Relaxed structures from a DFT study of P on C's site next to a vacancy of C in SiC (P63mc); 4H polytype, on the hexagonal site of C and the quasi-cubic site of C

They can include metastable forms, forms that only their symmetry keeps from distorting, and reference structures, such as a clean host or a free molecule. Many lattices were held, and may come from another functional. Learned potentials proposed many of the starting structures, and made any amorphous part.

A supercell with the defect (78 C, 1 P and 80 Si atoms, net moment 1 μB), relaxed in HSE06:
159
Lattice="-6.1558 10.6622 0 7.6948 -2.6655 -10.0772 -12.3116 -5.3311 0" pbc="T T T"
Si -6.153 -5.337 -10.073
Si 1.533 -2.673 -10.074
Si 4.606 -2.68 -10.074
Si -0.006 -0.001 -10.073
Si 3.075 -0.004 -10.074
Si 1.526 2.666 -10.074
Si -0.01 5.324 -10.071
Si -1.579 2.654 -10.046
Si -3.107 5.3 -10.047
C -6.113 0.009 -8.258
C -7.669 2.698 -8.261
C -6.152 -5.331 -8.188
C -3.077 -5.326 -8.194
C -4.611 -2.668 -8.193
C -1.534 -2.663 -8.186
C 1.542 -2.664 -8.186
C 4.62 -2.668 -8.188
C -7.683 -2.65 -8.19
C -9.217 0.01 -8.196
C -3.07 -0.002 -8.181
C 0.003 0.003 -8.185
C 3.081 0.003 -8.188
C -10.758 2.668 -8.195
C -1.546 2.667 -8.165
C 1.542 2.671 -8.188
C -6.153 5.339 -8.183
C -3.079 5.321 -8.166
C 0.006 5.332 -8.183
Si -5.881 1.937 -8.089
Si -4.61 -6.218 -7.566
Si -6.149 -3.551 -7.566
Si -3.075 -3.553 -7.563
Si 0.005 -3.554 -7.556
Si -7.661 -0.854 -7.586
Si -4.61 -0.887 -7.579
Si -1.536 -0.885 -7.556
Si 1.54 -0.888 -7.561
Si 4.619 -0.889 -7.565
Si -9.191 1.791 -7.588
Si -0.001 1.78 -7.552
Si 3.084 1.785 -7.566
Si -7.69 4.446 -7.58
Si 1.552 4.45 -7.563
Si -3.08 7.102 -7.554
Si 0.008 7.109 -7.564
Si -3.109 1.794 -7.494
Si -4.618 4.405 -7.497
Si -1.537 4.442 -7.547
P -6.085 1.818 -5.842
C -7.695 -6.215 -5.673
C -9.231 -3.563 -5.673
C -6.151 -3.556 -5.67
C -3.076 -3.553 -5.662
C -10.76 -0.883 -5.668
C -7.702 -0.912 -5.681
C -4.586 -0.93 -5.663
C -1.536 -0.89 -5.66
C 1.534 -0.892 -5.67
C -12.32 1.779 -5.671
C -9.258 1.783 -5.682
C 0.03 1.778 -5.659
C -10.774 4.446 -5.669
C -7.716 4.489 -5.663
C -6.158 7.111 -5.66
C -3.073 7.129 -5.665
C -2.996 1.772 -5.598
C -1.528 4.448 -5.65
C -4.583 4.511 -5.601
Si -6.158 -5.33 -5.05
Si -7.699 -2.683 -5.058
Si 3.072 -0.006 -5.056
Si -10.791 2.668 -5.056
Si -1.54 8.007 -5.053
Si -10.753 -2.661 -5.045
Si -4.604 -2.694 -5.032
Si -1.538 -2.665 -5.036
Si -6.139 -0.181 -4.995
Si -12.299 0.006 -5.042
Si -9.226 0.005 -5.046
Si -3.061 -0.009 -5.017
Si 0.003 -0.001 -5.042
Si -1.48 2.671 -5.016
Si -7.844 2.771 -4.994
Si -6.156 5.349 -5.018
Si -9.253 5.356 -5.031
Si -3.047 5.376 -5.021
Si -4.62 7.999 -5.042
Si -4.405 2.786 -4.929
C -9.248 -5.335 -3.176
C -10.766 -2.661 -3.158
C -7.694 -2.658 -3.175
C -12.302 0.001 -3.154
C -9.228 0.002 -3.157
C -0.007 -0.004 -3.156
C -13.858 2.659 -3.172
C -10.765 2.661 -3.173
C -12.326 5.323 -3.164
C -4.623 7.994 -3.155
C -4.624 -2.685 -3.13
C -6.152 -0.013 -3.131
C -3.08 -0.013 -3.132
C -7.703 2.676 -3.131
C -4.59 2.679 -3.087
C -1.523 2.67 -3.128
C -9.254 5.334 -3.129
C -6.167 5.336 -3.133
C -3.071 5.336 -3.137
C -7.702 7.992 -3.143
Si -7.715 -4.435 -2.563
Si -12.313 3.535 -2.56
Si -10.782 -4.44 -2.539
Si -12.297 -1.772 -2.513
Si -9.228 -1.777 -2.524
Si -6.159 -1.797 -2.499
Si -3.085 -1.792 -2.502
Si -13.843 0.886 -2.528
Si -10.768 0.892 -2.523
Si -7.698 0.886 -2.519
Si -4.607 0.882 -2.505
Si -1.538 0.885 -2.513
Si -15.393 3.553 -2.539
Si -9.251 3.561 -2.499
Si -6.154 3.566 -2.505
Si -3.049 3.569 -2.479
Si -10.809 6.198 -2.481
Si -7.71 6.22 -2.502
Si -4.617 6.223 -2.515
Si -6.16 8.883 -2.52
C -10.806 -4.436 -0.654
C -12.316 3.49 -0.702
C -13.911 6.247 -0.705
C -12.309 -1.779 -0.623
C -9.234 -1.775 -0.626
C -6.164 -1.787 -0.61
C -13.855 0.859 -0.646
C -10.77 0.885 -0.625
C -7.695 0.888 -0.624
C -4.623 0.882 -0.616
C -1.552 0.881 -0.62
C -15.391 3.552 -0.647
C -9.244 3.551 -0.61
C -6.16 3.553 -0.616
C -3.074 3.552 -0.6
C -7.724 6.212 -0.608
C -4.624 6.218 -0.621
C -9.254 8.861 -0.608
C -6.164 8.88 -0.624
C -10.86 6.169 -0.545
Si -13.85 2.628 -0.054
Si -15.425 5.349 -0.058
Si -10.775 -2.667 -0.008
Si -7.704 -2.676 -0.002
Si -12.311 -0.005 -0.006
Si -9.236 -0.002 0
Si -0.01 -0.002 -0.008
Si -10.785 2.662 0
Si -12.49 5.228 -0.028
Si -3.08 5.329 0.001
Si -4.616 7.999 -0.01
